Relaxed structures: Fm-3m BaO(100) on P63/m Si3N4(10-10)

6 cells of BaO(100) on 4 of Si3N4(10-10), with [011] along [1-210]; the film is strained by −0.8% and −2.6% in the plane and +1.4% along its normal. The learned potential PET-MAD placed the film on the substrate, for up to three pairs of terminations. DFT then relaxed up to 6 Å on each side of the interface, with the rest of the substrate held and the rest of the film rigid, and the same atoms of each slab alone.

The strained slab of Fm-3m BaO(100) alone (42 Ba and 42 O atoms), relaxed in r2SCAN+rVV10:
84
Lattice="0 7.5971 0 -11.6109 0 0 0 0 30.24" pbc="T T F"
Ba -11.365 2.293 6.748
Ba -7.495 2.293 6.748
Ba -3.624 2.293 6.748
Ba -11.365 6.092 6.748
Ba -7.495 6.092 6.748
Ba -3.624 6.092 6.748
O -9.431 0.393 6.9
O -5.56 0.393 6.9
O -1.69 0.393 6.9
O -9.431 4.191 6.9
O -5.56 4.191 6.9
O -1.69 4.191 6.9
O -11.365 2.294 9.424
O -7.495 2.294 9.424
O -3.624 2.294 9.424
O -11.365 6.093 9.424
O -7.495 6.093 9.424
O -3.624 6.093 9.424
Ba -9.429 0.394 9.516
Ba -5.559 0.394 9.516
Ba -1.689 0.394 9.516
Ba -9.429 4.193 9.516
Ba -5.559 4.193 9.516
Ba -1.689 4.193 9.516
O -9.429 0.394 12.323
O -5.559 0.394 12.323
O -1.688 0.394 12.323
Ba -11.364 2.293 12.323
Ba -7.494 2.293 12.323
Ba -3.623 2.293 12.323
O -9.429 4.193 12.323
O -5.559 4.193 12.323
O -1.688 4.193 12.323
Ba -11.364 6.092 12.323
Ba -7.494 6.092 12.323
Ba -3.623 6.092 12.323
Ba -9.429 0.394 15.12
Ba -5.559 0.394 15.12
Ba -1.688 0.394 15.12
O -11.364 2.293 15.12
O -7.494 2.293 15.12
O -3.623 2.293 15.12
Ba -9.429 4.193 15.12
Ba -5.559 4.193 15.12
Ba -1.688 4.193 15.12
O -11.364 6.092 15.12
O -7.494 6.092 15.12
O -3.623 6.092 15.12
O -9.429 0.394 17.917
O -5.559 0.394 17.917
O -1.688 0.394 17.917
Ba -11.364 2.293 17.917
Ba -7.494 2.293 17.917
Ba -3.623 2.293 17.917
O -9.429 4.193 17.917
O -5.559 4.193 17.917
O -1.688 4.193 17.917
Ba -11.364 6.092 17.917
Ba -7.494 6.092 17.917
Ba -3.623 6.092 17.917
Ba -9.427 0.398 20.727
Ba -5.557 0.398 20.727
Ba -1.687 0.398 20.727
Ba -9.427 4.196 20.727
Ba -5.557 4.196 20.727
Ba -1.687 4.196 20.727
O -11.368 2.299 20.789
O -7.498 2.299 20.789
O -3.628 2.299 20.789
O -11.368 6.097 20.789
O -7.498 6.097 20.789
O -3.628 6.097 20.789
O -9.432 0.388 23.341
O -5.561 0.388 23.341
O -1.691 0.388 23.341
O -9.432 4.187 23.341
O -5.561 4.187 23.341
O -1.691 4.187 23.341
Ba -11.364 2.292 23.501
Ba -7.494 2.292 23.501
Ba -3.623 2.292 23.501
Ba -11.364 6.091 23.501
Ba -7.494 6.091 23.501
Ba -3.623 6.091 23.501
